Relaxed point defects in KMg3Te2As (P63/mmc)

Each is one defect in a periodic cell, named by the atoms that it adds and removes. Nearby atoms may have rearranged, and its site needn't be the most stable one. Unless it was free, the lattice is the bulk crystal's, which may come from another functional.

Li in place of one Mg atom (As32K32LiMg95Te64, charge -1), relaxed in r2SCAN:
224
Lattice="18.1388 0 0 9.0694 15.7086 0 0 0 24.1357" pbc="T T T"
K 4.521 0.008 0.034
K 13.619 0.007 0.033
K 6.803 3.924 0.006
K 11.341 3.926 0.006
K 18.139 7.837 0.032
K 4.533 7.851 0.005
K 9.07 7.853 0.005
K 13.608 7.854 0.006
K 11.337 11.783 0.006
K 15.874 11.782 -0.001
K 20.403 11.78 -0.001
K 24.939 11.782 0.005
K 18.142 15.703 -0.001
K 18.14 0.038 0.072
K 15.905 3.906 0.069
K 20.375 3.905 0.069
Te 2.29 1.296 2.436
Te 6.826 1.303 2.389
Te 11.318 1.304 2.39
Te 15.85 1.295 2.434
Te 4.549 5.24 2.398
Te 9.071 5.235 2.397
Te 13.596 5.242 2.399
Te 18.141 5.257 2.425
Te 6.803 9.161 2.395
Te 11.338 9.163 2.397
Te 15.866 9.181 2.39
Te 20.414 9.178 2.391
Te 9.068 13.076 2.398
Te 13.617 13.072 2.39
Te 18.139 13.088 2.395
Te 22.66 13.072 2.388
Mg 4.544 2.599 3.459
Mg 9.072 2.616 3.48
Mg 13.6 2.602 3.46
Li 18.135 2.619 3.469
Mg 6.807 6.545 3.48
Mg 11.336 6.546 3.48
Mg 20.393 6.55 3.459
Mg 15.89 6.554 3.459
Mg 9.069 10.467 3.48
Mg 13.606 10.471 3.48
Mg 18.14 10.47 3.476
Mg 22.673 10.47 3.48
Mg 11.352 14.401 3.459
Mg 15.872 14.397 3.475
Mg 20.406 14.397 3.475
Mg 24.922 14.401 3.46
Mg 2.221 1.338 5.744
Mg 15.923 1.337 5.751
Mg 18.143 5.179 5.773
Mg 6.797 1.315 6.015
Mg 11.351 1.317 6.014
As 4.53 2.608 6.012
As 9.073 2.616 6.029
As 13.616 2.612 6.013
As 18.141 2.616 6.001
Mg 4.528 5.226 5.995
Mg 9.075 5.237 6.021
Mg 13.621 5.23 5.996
As 6.804 6.542 6.029
As 11.344 6.544 6.029
As 15.886 6.541 6.013
As 20.401 6.537 6.012
Mg 20.411 9.147 6.012
Mg 6.806 9.162 6.021
Mg 11.339 9.163 6.02
Mg 15.873 9.151 6.014
As 9.071 10.475 6.029
As 13.607 10.472 6.029
As 18.142 10.469 6.026
As 22.675 10.471 6.029
Mg 9.069 13.105 5.996
Mg 13.592 13.096 6.013
Mg 18.141 13.089 6.021
Mg 22.686 13.094 6.015
As 11.338 14.411 6.012
As 15.872 14.398 6.026
As 20.408 14.399 6.026
As 24.939 14.41 6.012
Mg 18.141 2.612 8.522
Mg 4.487 2.596 8.561
Mg 9.071 2.612 8.579
Mg 13.655 2.598 8.563
Mg 6.787 6.534 8.58
Mg 11.356 6.535 8.58
Mg 15.913 6.513 8.563
Mg 20.369 6.511 8.562
Mg 9.07 10.492 8.58
Mg 13.61 10.475 8.579
Mg 18.141 10.465 8.578
Mg 22.669 10.474 8.579
Mg 15.866 14.401 8.577
Mg 20.411 14.402 8.577
Mg 11.329 14.451 8.562
Mg 24.948 14.45 8.562
Te 6.795 1.311 9.649
Te 11.347 1.312 9.649
Te 15.874 9.154 9.649
Te 20.406 9.151 9.649
Te 13.596 13.097 9.649
Te 22.681 13.096 9.649
Te 2.264 1.31 9.723
Te 15.878 1.31 9.722
Te 4.524 5.227 9.652
Te 9.071 5.238 9.657
Te 13.619 5.228 9.653
Te 18.141 5.227 9.718
Te 6.805 9.161 9.658
Te 11.335 9.161 9.657
Te 9.069 13.105 9.652
Te 18.139 13.09 9.654
K 9.071 0.004 12.049
K 6.791 3.924 12.049
K 11.351 3.924 12.049
K 4.527 7.844 12.049
K 13.613 7.845 12.049
K 6.807 11.793 12.048
K 11.333 11.794 12.048
K 15.868 11.78 12.049
K 20.41 11.779 12.049
K 0.001 0 12.057
K 4.533 0.001 12.055
K 13.608 0.001 12.054
K 2.268 3.927 12.057
K 15.874 3.927 12.056
K 18.139 7.85 12.054
K 9.07 7.854 12.058
Te 4.536 2.618 14.48
Te 9.07 2.618 14.471
Te 13.604 2.618 14.48
Te 18.139 2.618 14.49
Te 6.801 6.545 14.474
Te 11.338 6.545 14.474
Te 15.871 6.546 14.479
Te 20.407 6.546 14.479
Te 9.069 10.474 14.474
Te 13.604 10.473 14.471
Te 18.139 10.472 14.472
Te 22.674 10.472 14.471
Te 11.338 14.399 14.48
Te 15.872 14.4 14.472
Te 20.406 14.399 14.472
Te 24.941 14.399 14.48
Mg 9.07 5.235 15.549
Mg 6.801 9.164 15.549
Mg 11.338 9.164 15.549
Mg 18.139 13.09 15.548
Mg 2.268 1.309 15.553
Mg 6.802 1.309 15.551
Mg 11.338 1.309 15.55
Mg 15.872 1.309 15.553
Mg 4.533 5.235 15.551
Mg 13.606 5.235 15.551
Mg 18.139 5.236 15.553
Mg 15.872 9.163 15.55
Mg 20.406 9.163 15.55
Mg 9.07 13.093 15.552
Mg 13.604 13.092 15.551
Mg 22.675 13.091 15.55
As 2.268 1.309 18.106
As 6.803 1.309 18.103
As 11.338 1.308 18.103
As 15.872 1.308 18.106
Mg 4.534 2.617 18.103
Mg 9.07 2.616 18.109
Mg 13.605 2.617 18.103
Mg 18.139 2.617 18.1
As 4.535 5.236 18.104
As 9.07 5.235 18.101
As 13.604 5.235 18.104
As 18.139 5.236 18.106
Mg 6.802 6.544 18.105
Mg 11.337 6.544 18.105
Mg 15.872 6.543 18.103
Mg 20.406 6.543 18.103
As 6.802 9.163 18.101
As 11.337 9.163 18.101
As 15.871 9.162 18.103
As 20.406 9.162 18.103
Mg 9.069 10.472 18.105
Mg 13.604 10.472 18.109
Mg 18.138 10.471 18.114
Mg 22.672 10.471 18.108
As 9.07 13.09 18.104
As 13.604 13.091 18.103
As 18.139 13.09 18.1
As 22.675 13.09 18.103
Mg 11.336 14.4 18.102
Mg 15.872 14.399 18.113
Mg 20.407 14.398 18.114
Mg 24.942 14.399 18.102
Mg 2.265 1.311 20.659
Mg 6.797 1.313 20.656
Mg 11.344 1.312 20.655
Mg 15.876 1.31 20.659
Mg 4.531 5.234 20.657
Mg 9.071 5.236 20.653
Mg 13.608 5.234 20.657
Mg 18.139 5.232 20.659
Mg 6.803 9.163 20.653
Mg 11.336 9.163 20.653
Mg 15.871 9.155 20.656
Mg 20.406 9.155 20.655
Mg 9.07 13.095 20.657
Mg 13.598 13.094 20.656
Mg 18.139 13.09 20.652
Mg 22.683 13.093 20.655
Te 4.531 2.62 21.736
Te 9.071 2.618 21.726
Te 13.609 2.619 21.735
Te 18.139 2.618 21.735
Te 6.803 6.545 21.728
Te 11.337 6.545 21.729
Te 15.872 6.54 21.735
Te 20.406 6.54 21.735
Te 9.069 10.472 21.729
Te 13.604 10.472 21.726
Te 18.138 10.469 21.726
Te 22.674 10.471 21.726
Te 11.333 14.403 21.736
Te 15.87 14.401 21.727
Te 20.41 14.399 21.724
Te 24.946 14.402 21.736

Li in place of one Mg atom (As32K32LiMg95Te64, atomic moments summing to 0.5 μB), relaxed in r2SCAN:
224
Lattice="18.1388 0 0 9.0694 15.7086 0 0 0 24.1357" pbc="T T T"
K 4.526 0.005 0.009
K 13.62 0.008 0.01
K 18.142 0.03 0.046
K 15.902 3.914 0.046
K 20.376 3.909 0.049
K 18.139 7.843 0.009
Te 6.825 1.303 2.389
Te 11.324 1.307 2.391
Te 4.545 5.239 2.381
Te 9.068 5.238 2.395
Te 13.59 5.249 2.375
Te 6.803 9.16 2.395
Te 11.339 9.161 2.394
Te 15.867 9.19 2.375
Te 20.414 9.181 2.385
Te 9.073 13.066 2.375
Te 13.626 13.069 2.374
Te 18.144 13.091 2.389
Te 22.664 13.073 2.384
Te 2.289 1.287 2.477
Te 15.861 1.297 2.488
Te 18.134 5.262 2.473
Mg 4.563 2.618 3.442
Mg 13.579 2.634 3.443
Li 18.152 2.626 3.444
Mg 15.848 6.584 3.441
Mg 20.421 6.567 3.442
Mg 11.359 14.352 3.44
Mg 24.937 14.358 3.441
Mg 9.072 2.623 3.467
Mg 6.803 6.544 3.467
Mg 11.332 6.549 3.469
Mg 9.071 10.46 3.469
Mg 13.604 10.469 3.469
Mg 18.139 10.474 3.464
Mg 22.677 10.467 3.467
Mg 15.875 14.393 3.464
Mg 20.408 14.397 3.464
Mg 2.215 1.267 5.621
Mg 15.9 1.301 5.616
Mg 18.094 5.2 5.624
Mg 6.785 1.285 6.029
Mg 11.348 1.297 6.029
As 4.505 2.599 6.006
As 9.066 2.609 6.023
As 13.634 2.617 6.005
As 18.165 2.632 6.012
Mg 4.505 5.214 6.02
Mg 9.058 5.226 6.034
Mg 13.602 5.234 6.022
As 6.785 6.527 6.023
As 11.327 6.534 6.023
As 15.867 6.546 6
As 20.381 6.524 6.005
Mg 6.793 9.147 6.033
Mg 20.386 9.148 6.028
Mg 11.334 9.151 6.032
Mg 15.861 9.154 6.028
As 9.064 10.449 6.022
As 13.599 10.46 6.021
As 18.132 10.465 6.017
As 22.669 10.457 6.022
Mg 9.073 13.068 6.018
Mg 13.598 13.071 6.027
Mg 18.139 13.08 6.024
Mg 22.679 13.083 6.03
As 11.339 14.379 5.999
As 15.87 14.384 6.017
As 20.413 14.392 6.018
As 24.959 14.401 6.001
Mg 4.477 2.588 8.57
Mg 9.072 2.615 8.582
Mg 13.672 2.594 8.568
Mg 18.154 2.627 8.561
Mg 6.788 6.536 8.581
Mg 11.35 6.538 8.58
Mg 15.927 6.512 8.557
Mg 20.35 6.506 8.568
Mg 9.072 10.485 8.577
Mg 13.61 10.474 8.575
Mg 18.138 10.464 8.573
Mg 22.672 10.47 8.579
Mg 15.868 14.398 8.574
Mg 20.415 14.401 8.575
Mg 11.335 14.462 8.556
Mg 24.956 14.461 8.562
Te 6.794 1.312 9.63
Te 11.353 1.314 9.627
Te 4.518 5.225 9.628
Te 9.07 5.237 9.647
Te 13.622 5.229 9.627
Te 6.805 9.161 9.646
Te 11.339 9.163 9.647
Te 15.874 9.152 9.635
Te 20.406 9.151 9.632
Te 9.075 13.106 9.628
Te 13.597 13.097 9.633
Te 18.143 13.09 9.638
Te 22.688 13.097 9.629
Te 2.262 1.31 9.733
Te 15.893 1.314 9.718
Te 18.137 5.228 9.736
K 9.073 0.004 12.05
K 15.869 11.78 12.049
K 20.411 11.779 12.049
K 0.004 -0.002 12.076
K 13.61 0 12.063
K 2.266 3.927 12.076
K 6.79 3.923 12.053
K 11.351 3.924 12.052
K 15.873 3.926 12.076
K 13.616 7.847 12.051
K 22.665 7.845 12.052
K 9.071 7.855 12.062
K 18.138 7.859 12.065
K 6.809 11.794 12.051
K 11.336 11.794 12.05
K 13.608 15.706 12.065
Te 4.538 2.618 14.474
Te 9.071 2.618 14.455
Te 13.602 2.618 14.474
Te 18.139 2.618 14.487
Te 6.802 6.545 14.46
Te 11.339 6.546 14.459
Te 15.871 6.549 14.475
Te 20.408 6.549 14.474
Te 9.071 10.474 14.459
Te 13.606 10.474 14.455
Te 18.14 10.476 14.46
Te 22.675 10.474 14.455
Te 11.34 14.397 14.475
Te 15.875 14.401 14.46
Te 20.408 14.4 14.46
Te 24.941 14.397 14.474
Mg 6.808 1.309 15.545
Mg 11.334 1.308 15.545
Mg 4.537 5.238 15.55
Mg 9.071 5.235 15.539
Mg 13.603 5.238 15.55
Mg 6.802 9.165 15.539
Mg 11.34 9.166 15.539
Mg 15.872 9.17 15.544
Mg 20.408 9.17 15.544
Mg 9.071 13.088 15.55
Mg 13.611 13.088 15.545
Mg 18.141 13.092 15.542
Mg 22.672 13.088 15.545
Mg 2.27 1.308 15.552
Mg 15.87 1.308 15.552
Mg 18.139 5.24 15.552
As 2.269 1.31 18.103
As 6.803 1.311 18.097
As 11.339 1.31 18.097
As 15.872 1.309 18.103
Mg 4.535 2.619 18.086
Mg 9.071 2.619 18.104
Mg 13.606 2.619 18.085
Mg 18.14 2.619 18.079
As 4.536 5.237 18.101
As 9.071 5.237 18.091
As 13.605 5.237 18.101
As 18.139 5.238 18.103
Mg 6.803 6.545 18.097
Mg 11.338 6.546 18.097
Mg 15.872 6.547 18.086
Mg 20.406 6.546 18.085
As 6.804 9.164 18.091
As 11.339 9.165 18.09
As 15.873 9.165 18.096
As 20.408 9.164 18.096
Mg 9.071 10.473 18.097
Mg 13.606 10.474 18.105
Mg 18.14 10.474 18.105
Mg 22.675 10.473 18.105
As 9.071 13.091 18.101
As 13.607 13.092 18.097
As 18.141 13.092 18.094
As 22.676 13.091 18.097
Mg 11.338 14.4 18.086
Mg 15.874 14.402 18.104
Mg 20.409 14.401 18.104
Mg 24.943 14.4 18.086
Mg 6.795 1.315 20.648
Mg 11.347 1.314 20.649
Mg 9.072 5.24 20.642
Mg 6.806 9.163 20.642
Mg 11.337 9.164 20.641
Mg 15.874 9.156 20.647
Mg 20.407 9.154 20.648
Mg 13.6 13.098 20.648
Mg 18.142 13.093 20.645
Mg 22.683 13.096 20.649
Mg 2.267 1.311 20.655
Mg 15.874 1.31 20.655
Mg 4.531 5.234 20.654
Mg 13.61 5.235 20.653
Mg 18.139 5.235 20.655
Mg 9.071 13.096 20.654
Te 4.531 2.62 21.74
Te 9.072 2.62 21.716
Te 13.61 2.621 21.74
Te 18.139 2.619 21.739
Te 6.805 6.546 21.721
Te 11.337 6.548 21.721
Te 15.873 6.542 21.738
Te 20.405 6.541 21.739
Te 9.071 10.471 21.722
Te 13.606 10.474 21.714
Te 18.141 10.471 21.719
Te 22.675 10.472 21.716
Te 11.335 14.403 21.738
Te 15.872 14.404 21.722
Te 20.411 14.402 21.723
Te 24.946 14.403 21.74
K 6.807 3.927 24.118
K 11.333 3.931 24.118
K 4.539 7.856 24.119
K 9.071 7.854 24.126
K 13.602 7.863 24.117
K 6.801 11.773 24.116
K 11.342 11.775 24.117
K 15.878 11.785 24.108
K 20.405 11.781 24.112
K 18.143 15.707 24.114
